Relaxed point defects in YB3C3 (Pm-3n)

Each is one defect in a periodic cell, named by the atoms that it adds and removes. Nearby atoms may have rearranged, and its site needn't be the most stable one. Unless it was free, the lattice is the bulk crystal's, which may come from another functional.

One C vacancy (B48C47Y16, charge -4), relaxed in r2SCAN:
111
Lattice="9.603 0 0 0 9.603 0 0 0 9.603" pbc="T T T"
B 2.586 0.954 0.003
B 7.244 1.203 0.001
C 3.499 2.368 0.006
C 8.504 2.391 0.03
B 2.54 3.813 0.002
Y 4.827 4.84 0.013
C 8.396 7.198 0.009
B 2.408 8.365 0.001
Y 4.89 9.584 0.01
C 7.219 0.014 1.202
B 4.758 2.396 1.192
C 7.224 4.787 1.204
C 2.443 4.891 1.224
B 0.003 7.2 1.183
B 4.821 7.204 1.204
C 2.446 9.515 1.233
B 9.417 2.394 1.444
Y 2.175 2.414 2.094
C 4.784 1.195 2.382
Y 7.109 2.387 2.412
C 4.776 3.605 2.384
B 1.219 4.837 2.425
B 3.62 4.821 2.411
B 6.005 4.803 2.399
B 8.397 4.804 2.412
C 4.836 6.01 2.41
C 9.596 6.006 2.399
Y 2.409 7.203 2.397
Y 7.255 7.197 2.363
C 4.835 8.391 2.419
C 9.594 8.392 2.413
B 1.201 9.565 2.435
B 3.616 9.583 2.409
B 6.002 9.592 2.408
B 8.387 9.59 2.416
C 9.558 1.163 2.483
C 9.569 3.636 2.481
B 4.747 2.401 3.582
B 9.596 2.395 3.633
C 2.417 4.804 3.606
C 7.162 4.805 3.61
B 0.001 7.205 3.603
B 4.835 7.199 3.605
C 2.411 9.589 3.608
C 7.168 9.583 3.609
Y 4.747 0.034 4.802
Y 9.591 0.003 4.795
B 2.397 1.214 4.8
B 7.182 1.194 4.794
C 1.195 2.404 4.793
C 3.608 2.388 4.802
C 5.979 2.412 4.804
C 8.372 2.398 4.789
B 2.395 3.58 4.796
B 7.185 3.608 4.795
Y 4.754 4.768 4.804
Y 9.587 4.807 4.781
B 2.405 6.004 4.803
B 7.171 6.004 4.8
C 1.201 7.211 4.789
C 3.611 7.196 4.81
C 6.003 7.204 4.797
C 8.393 7.191 4.804
B 2.4 8.398 4.795
B 7.17 8.395 4.8
C 2.407 -0.001 5.994
B 4.754 2.399 6.015
B 9.601 2.405 5.954
C 2.406 4.808 5.987
C 7.185 4.821 5.995
B 4.833 7.2 5.996
B 9.6 7.198 5.995
C 7.168 9.59 5.99
C 9.56 1.174 7.11
C 9.568 3.627 7.121
C 4.777 1.193 7.212
Y 7.17 2.382 7.161
C 4.782 3.605 7.228
B 1.201 4.831 7.17
B 3.608 4.821 7.191
B 6.002 4.793 7.206
B 8.396 4.81 7.18
C 4.819 6.005 7.178
C 9.598 6.013 7.191
Y 2.413 7.22 7.19
Y 7.249 7.195 7.231
C 4.841 8.391 7.194
C 9.588 8.395 7.196
B 1.182 9.577 7.163
B 3.606 9.588 7.196
B 5.998 9.602 7.196
B 8.384 9.588 7.179
Y 2.208 2.411 7.516
B 9.46 2.396 8.187
C 7.227 0.012 8.394
B 4.768 2.4 8.41
C 7.221 4.774 8.395
C 2.434 4.882 8.374
B 0.005 7.205 8.421
B 4.818 7.205 8.391
C 2.434 9.518 8.365
Y 0.226 0.304 9.586
C 6.002 2.411 9.588
B 7.233 3.591 9.599
Y 0.19 4.485 9.59
B 2.403 6.048 9.596
B 7.248 5.984 9.602
C 1.205 7.207 9.597
C 3.633 7.211 9.602
C 6.025 7.195 9.588
B 7.256 8.417 9.598

One C vacancy (B48C47Y16, charge +2), loosely relaxed in r2SCAN:
111
Lattice="9.603 0 0 0 9.603 0 0 0 9.603" pbc="T T T"
B 2.53 1.06 0.002
B 7.235 1.196 -0.001
C 3.512 2.392 0
C 8.49 2.398 0.005
B 2.536 3.733 0.002
Y 0.081 4.744 0.003
Y 4.918 4.847 -0.001
B 2.404 6.012 0.001
C 3.603 7.196 0
C 2.418 0.02 1.202
C 7.226 0.005 1.195
B 4.771 2.398 1.2
C 2.41 4.79 1.2
C 7.233 4.805 1.198
B 0.008 7.199 1.193
B 4.806 7.2 1.2
B 9.473 2.395 1.335
B 3.59 0.009 2.398
B 8.411 0 2.384
C 4.775 1.201 2.389
C 9.582 1.196 2.374
Y 2.323 2.406 2.36
Y 7.085 2.397 2.446
C 0.019 3.599 2.392
C 4.791 3.601 2.396
B 1.2 4.819 2.417
B 3.591 4.79 2.398
B 6.006 4.804 2.402
B 8.411 4.797 2.386
C 0.002 6.001 2.397
C 4.797 5.997 2.385
Y 2.425 7.199 2.426
Y 7.227 7.201 2.395
C 0.015 8.4 2.414
C 4.811 8.403 2.397
B 1.201 9.581 2.42
B 6.002 9.602 2.398
B 4.764 2.399 3.599
B 9.6 2.402 3.609
C 2.387 4.805 3.601
C 7.194 4.786 3.597
B 0.009 7.205 3.597
B 4.805 7.201 3.597
C 2.385 9.586 3.602
C 7.193 9.6 3.596
Y 4.775 0 4.799
B 2.39 1.203 4.799
B 7.196 1.195 4.796
C 1.192 2.402 4.797
C 3.589 2.398 4.791
C 5.992 2.404 4.797
C 8.4 2.395 4.805
B 2.387 3.592 4.798
B 7.196 3.607 4.802
Y 4.77 4.799 4.804
Y 9.579 4.83 4.801
B 2.392 5.998 4.803
B 7.192 6.001 4.803
C 1.199 7.206 4.793
C 3.603 7.193 4.809
C 6.001 7.211 4.788
C 8.399 7.19 4.804
B 2.39 8.401 4.796
B 7.197 8.403 4.8
Y 9.579 9.575 4.801
C 2.395 0 5.997
C 7.208 0.014 6.002
B 4.765 2.4 6
B 9.6 2.4 5.989
C 2.39 4.806 5.999
C 7.211 4.8 6.003
B 0.005 7.197 6
B 4.809 7.201 5.998
B 3.59 0.012 7.199
B 8.411 0 7.21
C 4.771 1.199 7.194
C 9.594 1.199 7.211
Y 7.087 2.399 7.154
C 4.795 3.598 7.211
C 9.599 3.599 7.227
B 1.201 4.818 7.185
B 3.592 4.783 7.204
B 6.002 4.806 7.196
B 8.409 4.797 7.216
C 0.01 6.001 7.193
C 4.79 5.998 7.198
Y 2.424 7.202 7.169
Y 7.232 7.198 7.199
C 0.013 8.4 7.192
C 4.81 8.406 7.214
B 1.2 9.584 7.181
B 6 9.599 7.195
Y 2.32 2.394 7.255
B 9.465 2.396 8.269
C 2.386 0.006 8.4
C 7.213 0.002 8.399
B 4.772 2.398 8.392
C 2.405 4.777 8.403
C 7.209 4.792 8.403
B 0.014 7.203 8.408
B 4.808 7.2 8.393
Y 0.079 0.038 9.592
C 6.002 2.401 9.598
B 7.233 3.609 9.601
B 7.238 6 9.602
C 1.208 7.204 9.598
C 6.012 7.204 9.596
C 8.415 7.208 9.601
B 2.404 8.391 9.597
B 7.239 8.401 9.599
Y 4.918 9.554 9.602

One C vacancy (B48C47Y16, charge -2), loosely relaxed in r2SCAN:
111
Lattice="9.603 0 0 0 9.603 0 0 0 9.603" pbc="T T T"
B 7.247 1.191 0
C 6.002 2.396 0.002
Y 4.894 4.85 0.008
C 3.635 7.181 0.005
C 8.402 7.19 0.005
B 2.409 8.357 0.003
B 7.262 8.414 0.001
Y 4.892 9.547 0.008
C 7.232 0.019 1.203
B 4.757 2.398 1.207
C 7.233 4.786 1.199
C 2.436 4.87 1.213
B 0.012 7.201 1.181
B 4.82 7.202 1.211
C 2.448 9.539 1.21
B 9.459 2.399 1.402
Y 2.208 2.418 2.141
C 4.77 1.195 2.379
C 4.78 3.605 2.389
B 1.199 4.82 2.421
B 3.6 4.814 2.401
B 6.006 4.802 2.402
B 8.401 4.807 2.406
C 4.824 6.003 2.401
C 9.596 6.004 2.393
Y 2.408 7.197 2.404
Y 7.256 7.2 2.379
C 0.008 8.391 2.404
C 4.824 8.396 2.421
B 1.201 9.581 2.421
B 3.599 9.588 2.408
B 6.002 9.598 2.405
B 8.404 9.59 2.41
C 9.553 1.188 2.461
Y 7.114 2.391 2.452
C 9.569 3.613 2.471
B 4.742 2.4 3.586
B 9.596 2.397 3.642
C 2.395 4.793 3.603
C 7.179 4.807 3.604
B 0.009 7.201 3.599
B 4.826 7.199 3.604
C 2.393 9.599 3.61
C 7.181 9.584 3.605
Y 4.746 0.019 4.803
B 2.385 1.215 4.803
B 7.182 1.186 4.803
C 1.19 2.406 4.795
C 3.6 2.391 4.81
C 5.979 2.407 4.777
C 8.369 2.391 4.818
B 2.386 3.581 4.798
B 7.183 3.61 4.797
Y 4.75 4.782 4.798
Y 9.583 4.807 4.796
B 2.395 5.997 4.798
B 7.177 6.008 4.799
C 1.201 7.204 4.796
C 3.603 7.193 4.801
C 6.003 7.208 4.794
C 8.401 7.197 4.809
B 2.392 8.403 4.8
B 7.181 8.397 4.798
Y 9.592 9.598 4.805
C 2.407 0.003 5.998
B 4.739 2.397 6.015
B 9.594 2.401 5.963
C 2.408 4.806 5.992
C 7.181 4.815 5.993
B 0.007 7.201 6.003
B 4.826 7.199 5.991
C 7.179 9.596 5.998
C 9.565 1.182 7.131
Y 7.107 2.387 7.15
C 9.573 3.62 7.128
C 4.767 1.197 7.214
C 4.783 3.603 7.224
B 1.2 4.827 7.172
B 3.603 4.817 7.197
B 6.002 4.8 7.198
B 8.399 4.802 7.183
C 4.822 6.004 7.182
C 9.594 6.006 7.193
Y 2.418 7.203 7.193
Y 7.251 7.2 7.219
C 0.007 8.396 7.207
C 4.827 8.394 7.194
B 1.202 9.58 7.183
B 3.602 9.588 7.196
B 5.997 9.6 7.199
B 8.402 9.596 7.189
Y 2.226 2.418 7.443
B 9.498 2.404 8.197
C 7.222 0.007 8.397
B 4.762 2.401 8.399
C 7.22 4.774 8.397
C 2.431 4.873 8.379
B 0.013 7.201 8.419
B 4.82 7.199 8.39
C 2.435 9.527 8.39
Y 0.192 0.257 9.583
B 2.543 0.996 9.602
C 3.444 2.397 9.601
C 8.561 2.398 9.601
B 7.243 3.601 9.6
B 2.506 3.802 9.595
Y 0.175 4.556 9.582
B 2.409 6.037 9.598
B 7.265 5.984 9.6
C 1.21 7.206 9.594
C 6.025 7.222 9.594

One C vacancy (B48C47Y16, charge -3, atomic moments summing to 0.8 μB), loosely relaxed in r2SCAN:
111
Lattice="9.603 0 0 0 9.603 0 0 0 9.603" pbc="T T T"
B 2.569 0.974 0.001
B 7.246 1.196 0.002
C 3.473 2.386 0
C 8.531 2.397 0.01
Y 4.868 4.845 0.012
C 3.64 7.194 0.002
C 8.404 7.195 0.007
B 2.415 8.358 0.002
Y 4.894 9.568 0.008
C 7.23 0.015 1.204
B 4.757 2.396 1.2
C 7.233 4.789 1.202
C 2.442 4.882 1.22
B 0.013 7.199 1.183
B 4.825 7.202 1.208
C 2.448 9.525 1.221
B 9.434 2.397 1.423
Y 2.187 2.415 2.115
C 4.773 1.193 2.382
Y 7.109 2.389 2.431
C 4.776 3.605 2.388
B 1.207 4.823 2.421
B 3.61 4.82 2.408
B 6.006 4.8 2.399
B 8.399 4.806 2.413
C 4.833 6.006 2.407
C 9.597 6.004 2.397
Y 2.41 7.198 2.399
Y 7.257 7.199 2.372
C 0.002 8.392 2.408
C 4.831 8.393 2.419
B 1.201 9.576 2.425
B 3.606 9.581 2.409
B 6.002 9.597 2.404
B 8.396 9.59 2.418
C 9.555 1.176 2.473
C 9.567 3.623 2.479
B 4.741 2.399 3.585
B 9.59 2.395 3.641
C 2.403 4.799 3.603
C 7.169 4.806 3.607
B 0.004 7.202 3.601
B 4.829 7.2 3.605
C 2.399 9.592 3.609
C 7.173 9.582 3.607
Y 4.744 0.025 4.801
Y 9.59 0 4.801
B 2.387 1.214 4.801
B 7.177 1.189 4.798
C 1.189 2.405 4.795
C 3.599 2.39 4.804
C 5.975 2.409 4.79
C 8.364 2.394 4.805
B 2.386 3.581 4.798
B 7.178 3.61 4.797
Y 4.751 4.775 4.801
Y 9.583 4.803 4.791
B 2.399 6 4.8
B 7.172 6.007 4.799
C 1.201 7.206 4.793
C 3.607 7.193 4.806
C 6.002 7.206 4.794
C 8.396 7.194 4.807
B 2.396 8.399 4.798
B 7.175 8.396 4.8
C 2.405 0.001 5.996
B 4.741 2.399 6.014
B 9.591 2.402 5.957
C 2.406 4.808 5.991
C 7.179 4.819 5.993
B 0.001 7.201 5.999
B 4.83 7.201 5.993
C 7.17 9.592 5.994
C 9.561 1.177 7.119
C 9.568 3.625 7.12
B 5.998 -0.001 7.2
C 4.77 1.195 7.21
Y 7.133 2.384 7.156
C 4.78 3.605 7.226
B 1.201 4.826 7.176
B 3.606 4.823 7.193
B 6.002 4.796 7.204
B 8.396 4.807 7.177
C 4.824 6.006 7.18
C 9.596 6.009 7.19
Y 2.417 7.209 7.195
Y 7.25 7.198 7.224
C 4.835 8.394 7.194
C 9.601 8.397 7.201
B 1.194 9.581 7.178
B 3.603 9.587 7.194
B 8.393 9.592 7.18
Y 2.209 2.416 7.48
B 9.475 2.401 8.187
C 7.228 0.009 8.396
B 4.767 2.4 8.403
C 7.223 4.775 8.395
C 2.437 4.882 8.376
B 0.014 7.202 8.419
B 4.826 7.203 8.39
C 2.438 9.52 8.378
Y 0.215 0.283 9.584
C 6.002 2.403 9.597
B 7.236 3.598 9.599
B 2.527 3.812 9.6
Y 0.192 4.519 9.585
B 2.412 6.043 9.598
B 7.262 5.986 9.601
C 1.211 7.205 9.595
C 6.03 7.209 9.592
B 7.264 8.415 9.601

One C vacancy (B48C47Y16, charge +1, atomic moments summing to 0.7 μB), relaxed in r2SCAN:
111
Lattice="9.603 0 0 0 9.603 0 0 0 9.603" pbc="T T T"
B 2.534 1.067 0.001
C 8.553 2.4 0
Y 4.921 4.838 0.001
B 2.398 6.003 -0.001
B 7.247 5.99 -0.001
C 3.599 7.196 0.002
C 8.406 7.208 0.001
Y 4.919 9.564 0.001
C 2.418 0.024 1.204
C 7.234 0.022 1.199
B 4.774 2.398 1.208
C 2.407 4.784 1.201
C 7.238 4.791 1.199
B 0.007 7.199 1.181
B 4.803 7.199 1.197
B 9.48 2.397 1.382
Y 2.286 2.405 2.347
B 3.587 0.009 2.398
C 4.778 1.199 2.395
C 9.569 1.193 2.428
C 4.789 3.602 2.401
C 9.593 3.606 2.439
B 1.201 4.817 2.422
B 3.587 4.79 2.396
B 6.006 4.802 2.401
B 8.405 4.806 2.399
C 0.006 6.004 2.387
C 4.795 5.997 2.379
Y 2.414 7.198 2.415
Y 7.237 7.198 2.388
C 0.013 8.397 2.405
C 4.81 8.401 2.388
B 1.198 9.582 2.425
B 6.005 9.599 2.402
B 8.404 9.597 2.403
Y 7.107 2.399 2.453
B 4.765 2.4 3.601
B 9.593 2.402 3.636
C 2.392 4.808 3.605
C 7.185 4.806 3.6
B 0.01 7.204 3.595
B 4.809 7.202 3.594
C 2.388 9.587 3.605
C 7.185 9.584 3.602
B 2.392 1.201 4.803
B 7.189 1.186 4.801
C 1.197 2.404 4.796
C 3.593 2.396 4.802
C 5.991 2.404 4.788
C 8.382 2.394 4.809
B 2.388 3.594 4.798
B 7.188 3.614 4.799
Y 4.77 4.798 4.801
Y 9.576 4.83 4.796
B 2.396 6.001 4.804
B 7.185 6.009 4.8
C 1.199 7.207 4.793
C 3.607 7.195 4.806
C 5.994 7.207 4.793
C 8.401 7.192 4.807
B 2.394 8.399 4.796
B 7.186 8.395 4.798
Y 4.774 9.602 4.799
Y 9.578 9.576 4.802
B 4.763 2.398 5.998
B 9.591 2.399 5.965
C 2.397 4.813 5.997
C 7.195 4.817 5.998
B 0.009 7.196 6.003
B 4.808 7.199 6.003
C 2.403 9.596 5.997
C 7.193 9.597 5.999
Y 7.104 2.396 7.146
B 3.589 0.009 7.2
C 4.772 1.197 7.191
C 9.581 1.19 7.163
C 4.793 3.599 7.207
C 9.58 3.607 7.168
B 1.202 4.819 7.176
B 3.59 4.789 7.201
B 6.003 4.801 7.198
B 8.401 4.804 7.197
C 0.009 6.003 7.201
C 4.793 5.999 7.207
Y 2.414 7.205 7.181
Y 7.238 7.196 7.209
C 0.009 8.398 7.201
C 4.813 8.403 7.225
B 1.199 9.582 7.177
B 6.002 9.6 7.199
B 8.403 9.599 7.194
Y 2.295 2.397 7.258
B 9.493 2.4 8.22
C 2.384 0.01 8.396
C 7.222 0.012 8.399
B 4.78 2.399 8.389
C 2.403 4.775 8.397
C 7.219 4.78 8.401
B 0.009 7.204 8.419
B 4.805 7.2 8.4
Y 0.098 0.123 9.589
B 7.249 1.203 9.602
C 3.525 2.394 9.601
C 6.014 2.398 9.602
B 7.241 3.601 9.6
B 2.539 3.727 9.602
Y 0.101 4.659 9.598
C 1.21 7.206 9.596
C 6.015 7.203 9.597
B 2.398 8.401 9.596
B 7.244 8.413 9.601

One C vacancy (B48C47Y16, charge -1, atomic moments summing to 0.7 μB), relaxed in r2SCAN:
111
Lattice="9.603 0 0 0 9.603 0 0 0 9.603" pbc="T T T"
B 7.257 1.198 -0.001
C 3.484 2.398 0
C 6.016 2.395 -0.001
C 8.574 2.401 0
B 2.536 3.767 0
Y 4.919 4.845 0.006
B 2.402 6.02 -0.001
C 3.615 7.189 0.005
C 8.4 7.198 0.002
Y 4.915 9.555 0.005
C 7.238 0.024 1.199
B 4.772 2.398 1.209
C 2.428 4.83 1.21
C 7.237 4.786 1.2
B 0.008 7.199 1.176
B 4.81 7.198 1.204
C 2.432 9.579 1.207
B 9.48 2.4 1.408
Y 2.245 2.413 2.257
B 3.592 0 2.405
C 4.775 1.197 2.385
C 4.787 3.603 2.394
B 1.198 4.821 2.427
B 3.593 4.801 2.403
B 6.004 4.801 2.401
B 8.401 4.808 2.408
C 0.001 6.005 2.389
C 4.804 5.999 2.391
Y 2.401 7.2 2.405
Y 7.252 7.197 2.375
C 0.005 8.393 2.4
C 4.816 8.4 2.4
B 1.195 9.58 2.423
B 6.004 9.598 2.399
B 8.403 9.594 2.408
C 9.563 1.189 2.464
Y 7.125 2.395 2.455
C 9.568 3.612 2.473
B 4.756 2.4 3.592
B 9.592 2.397 3.649
C 2.39 4.801 3.608
C 7.175 4.814 3.604
B 0.004 7.203 3.597
B 4.812 7.203 3.595
C 2.39 9.593 3.609
C 7.178 9.577 3.602
Y 4.753 0.01 4.799
B 2.391 1.208 4.801
B 7.182 1.184 4.799
C 1.196 2.405 4.796
C 3.601 2.394 4.809
C 5.984 2.406 4.778
C 8.368 2.392 4.817
B 2.389 3.587 4.8
B 7.182 3.614 4.798
Y 4.756 4.789 4.799
Y 9.571 4.822 4.799
B 2.394 6.001 4.803
B 7.169 6.011 4.801
C 1.195 7.206 4.795
C 3.603 7.195 4.804
C 5.988 7.206 4.792
C 8.392 7.195 4.807
B 2.391 8.399 4.798
B 7.171 8.394 4.797
Y 9.577 9.581 4.801
B 4.75 2.399 6.008
B 9.589 2.401 5.957
C 2.405 4.811 5.996
C 7.177 4.82 5.996
B 0.001 7.197 6.003
B 4.813 7.198 6
C 2.403 9.599 5.996
C 7.176 9.592 5.996
C 9.569 1.18 7.128
Y 7.12 2.391 7.147
C 9.573 3.618 7.127
C 4.774 1.198 7.204
C 4.789 3.6 7.219
B 1.199 4.825 7.175
B 3.595 4.802 7.2
B 6 4.801 7.2
B 8.398 4.805 7.186
C 4.803 6.001 7.2
C 9.599 6.006 7.2
Y 2.405 7.203 7.196
Y 7.246 7.199 7.219
C 0.005 8.395 7.204
C 4.815 8.399 7.21
B 1.2 9.575 7.177
B 3.594 9.602 7.196
B 5.998 9.598 7.2
B 8.399 9.596 7.184
Y 2.265 2.404 7.336
B 9.516 2.402 8.19
C 7.225 0.014 8.397
B 4.776 2.398 8.394
C 2.414 4.827 8.391
C 7.223 4.773 8.398
B 0.009 7.203 8.424
B 4.81 7.202 8.396
C 2.417 9.567 8.392
Y 0.166 0.247 9.574
B 2.551 1.028 9.601
B 7.25 3.6 9.601
Y 0.159 4.551 9.589
B 7.261 5.984 9.602
C 1.212 7.207 9.596
C 6.019 7.211 9.596
B 2.402 8.38 9.602
B 7.259 8.417 9.599

One Y vacancy (B48C48Y15, charge -3), relaxed in r2SCAN:
111
Lattice="9.603 0 0 0 9.603 0 0 0 9.603" pbc="T T T"
Y 4.802 -0.001 0
B 7.261 1.161 0.003
C 3.598 2.393 0.004
C 8.386 2.387 0.006
B 2.399 6.004 -0.001
B 7.206 6.004 -0.001
C 3.602 7.201 0.004
C 8.388 7.211 0.002
C 2.393 0.004 1.215
C 7.216 0.006 1.215
B 9.601 2.339 1.16
B 4.801 2.399 1.198
C 2.41 4.809 1.198
C 7.203 4.81 1.198
B 4.802 7.201 1.196
B 0 7.26 1.16
B 1.162 0 2.342
B 8.442 0.002 2.34
Y 7.256 2.347 2.347
Y 2.351 2.353 2.344
Y 2.353 7.259 2.349
B 3.6 0.002 2.396
B 6.005 0 2.397
C 4.793 1.2 2.398
C 9.596 1.215 2.386
C 0.005 3.602 2.4
C 4.809 3.604 2.405
B 1.199 4.802 2.401
B 3.594 4.803 2.4
B 6.007 4.802 2.401
B 8.404 4.802 2.396
C 4.794 6.001 2.392
C 9.599 6.004 2.39
Y 7.259 7.252 2.351
C 0.005 8.388 2.39
C 4.81 8.404 2.41
B 0 2.399 3.597
B 4.802 2.403 3.595
C 2.395 4.793 3.601
C 7.199 4.795 3.601
B 0.002 7.206 3.597
B 4.804 7.201 3.593
C 2.394 9.599 3.598
C 7.201 9.599 3.601
Y 0 0 4.801
Y 4.801 0 4.802
B 2.402 1.197 4.8
B 7.203 1.198 4.802
C 1.199 2.409 4.792
C 3.602 2.394 4.808
C 5.999 2.405 4.793
C 8.402 2.399 4.81
B 2.402 3.594 4.8
B 7.2 3.597 4.799
Y 0.001 4.801 4.798
Y 4.802 4.801 4.8
B 2.404 6.006 4.799
B 7.203 6.008 4.8
C 1.201 7.203 4.791
C 3.604 7.197 4.807
C 6.002 7.208 4.792
C 8.405 7.193 4.808
B 2.4 8.404 4.8
B 7.202 8.406 4.801
C 2.402 0.004 6
C 7.21 0.004 6.004
B 4.8 2.4 6.008
B 9.601 2.397 6.002
C 2.405 4.807 5.998
C 7.209 4.807 5.998
B 0.001 7.205 6.003
B 4.802 7.2 6.005
B 3.599 0 7.203
C 4.793 1.199 7.192
C 9.599 1.215 7.21
Y 2.345 2.349 7.249
C 0.004 3.599 7.21
C 4.809 3.602 7.208
B 1.2 4.8 7.202
B 3.596 4.801 7.199
B 6.01 4.799 7.199
B 8.405 4.802 7.198
C 4.795 5.998 7.194
C 9.599 6 7.197
C 0.007 8.387 7.216
C 4.81 8.402 7.203
B 6.004 9.601 7.206
B 8.442 0.001 7.259
Y 7.25 2.344 7.252
Y 2.348 7.255 7.254
Y 7.253 7.25 7.256
B 1.162 9.6 7.261
B 0 2.344 8.441
B 4.801 2.402 8.405
C 2.399 4.794 8.401
C 7.193 4.796 8.401
B 4.802 7.201 8.402
B 0.004 7.263 8.441
C 2.388 9.595 8.385
C 7.211 9.599 8.387
B 2.344 1.16 9.602
C 1.216 2.391 9.597
C 6.002 2.403 9.598
B 2.397 3.6 9.6
B 7.205 3.599 9.6
Y 0 4.802 9.6
Y 4.801 4.801 9.601
C 1.217 7.216 9.595
C 6.004 7.21 9.597
B 2.341 8.442 9.6
B 7.26 8.442 9.601

One B vacancy (B47C48Y16, charge -3), relaxed in r2SCAN:
111
Lattice="9.603 0 0 0 9.603 0 0 0 9.603" pbc="T T T"
C 1.202 2.372 0.028
B 2.396 3.586 0.022
Y 0.029 4.807 0.015
Y 4.752 4.796 0.023
B 2.398 6.013 0.022
C 1.202 7.247 0.028
Y 0.187 9.597 0.303
C 2.684 0 1.087
C 7.185 0.005 1.175
B 4.781 2.407 1.196
B 9.53 2.424 1.21
C 2.418 4.805 1.181
C 7.208 4.806 1.206
B 4.78 7.195 1.194
B 9.536 7.18 1.214
B 3.65 0.003 2.398
B 6.003 -0.001 2.399
B 8.354 0.003 2.395
C 4.819 1.223 2.394
C 9.32 1.313 2.4
Y 2.217 2.096 2.406
Y 7.136 2.422 2.395
C 0.053 3.621 2.398
C 4.774 3.609 2.409
B 1.247 4.801 2.403
B 3.57 4.804 2.399
B 5.98 4.8 2.402
B 8.411 4.804 2.398
C 0.049 5.983 2.403
C 4.773 5.994 2.392
Y 7.141 7.186 2.385
Y 2.226 7.517 2.411
C 9.338 8.298 2.401
C 4.828 8.379 2.404
B 4.78 2.409 3.603
B 9.531 2.42 3.589
C 2.413 4.797 3.621
C 7.196 4.797 3.594
B 4.782 7.199 3.602
B 9.531 7.182 3.588
C 7.178 9.599 3.623
C 2.667 0 3.706
Y 0.178 9.593 4.487
Y 4.866 0.012 4.817
B 2.47 1.185 4.825
B 7.226 1.205 4.806
C 1.202 2.371 4.756
C 6 2.415 4.799
C 8.392 2.44 4.837
B 2.395 3.588 4.779
B 7.191 3.618 4.814
Y 0.018 4.797 4.784
Y 4.749 4.801 4.79
B 2.394 6.011 4.784
B 7.194 5.986 4.817
C 1.202 7.243 4.76
C 6.003 7.201 4.8
C 8.394 7.15 4.831
B 2.476 8.414 4.82
B 7.222 8.4 4.803
C 3.609 2.419 4.859
C 3.611 7.17 4.853
C 7.233 0.007 6.007
B 0.005 2.377 5.989
B 4.812 2.415 6.02
C 2.373 4.804 5.998
C 7.203 4.804 6.012
B 0.009 7.219 5.991
B 4.813 7.185 6.016
C 2.356 9.599 6.021
B 3.596 0.001 7.2
B 8.434 0.001 7.199
C 4.799 1.192 7.196
C 9.587 1.219 7.197
Y 2.375 2.383 7.195
Y 7.254 2.374 7.205
C 0.031 3.595 7.207
C 4.813 3.611 7.207
B 1.202 4.798 7.205
B 3.585 4.799 7.201
B 6.004 4.798 7.204
B 8.42 4.802 7.201
C 0.03 6.005 7.198
C 4.803 5.988 7.196
Y 2.385 7.217 7.206
Y 7.256 7.213 7.2
C 4.81 8.407 7.206
C 9.592 8.382 7.206
B 1.156 9.6 7.202
B 6.026 9.598 7.201
C 2.352 0 8.382
B 0.009 2.377 8.417
B 4.81 2.416 8.387
C 2.372 4.796 8.408
C 7.195 4.795 8.391
B 0.009 7.224 8.415
B 4.815 7.186 8.384
C 7.232 9.594 8.394
Y 4.871 0.003 9.581
B 2.476 1.189 9.579
B 7.227 1.203 9.595
C 3.612 2.421 9.566
C 6.003 2.413 9.587
C 8.394 2.439 9.581
B 7.194 3.616 9.586
B 7.195 5.982 9.586
C 8.396 7.143 9.583
C 3.614 7.165 9.564
C 6.006 7.203 9.586
B 2.476 8.413 9.584
B 7.226 8.4 9.593
